Relaxed structures: Sc3NSe3

One point defect at a time was put into Sc3NSe3: N vacancy; Sc-on-Se antisite. The perfect cell has 28 atoms. Its lattice was held, and the atoms relaxed.

A neutral N vacancy in Sc3NSe3 (P-62m), 28-atom cell, relaxed in PBE+D3(BJ) (VASP):
{"group": "P-62m", "cell": {"a": 6.656, "c": 14.237}, "sites": [["N", "1b", 0, 0, 0.5], ["N", "2e", 0, 0, 0.2584], ["Sc", "3f", 0, 0.6777, 0], ["Sc", "3g", 0, 0.7102, 0.5], ["Sc", "6i", 0, 0.7108, 0.2521], ["Se", "6i", 0, 0.3516, 0.1181], ["Se", "6i", 0, 0.3842, 0.374]]}

A neutral Sc-on-Se antisite in Sc3NSe3 (P-62m), 28-atom cell, relaxed in PBE+D3(BJ) (VASP):
{"group": "Amm2", "cell": {"a": 14.237, "b": 11.529, "c": 6.656}, "sites": [["N", "4c", 0.1017, 0, 0.996], ["N", "4c", 0.3779, 0, 0.0038], ["Sc", "2a", 0, 0, 0.776], ["Sc", "4c", 0.1284, 0, 0.2934], ["Sc", "4c", 0.3784, 0, 0.2947], ["Sc", "8f", 0.1445, 0.1603, 0.8813], ["Sc", "8f", 0.38, 0.1451, 0.8594], ["Se", "2b", 0.5, 0, 0.6202], ["Se", "4c", 0.2403, 0, 0.6365], ["Se", "4d", 0, 0.173, 0.4951], ["Se", "4e", 0.5, 0.192, 0.1908], ["Se", "8f", 0.2523, 0.1808, 0.2051]]}
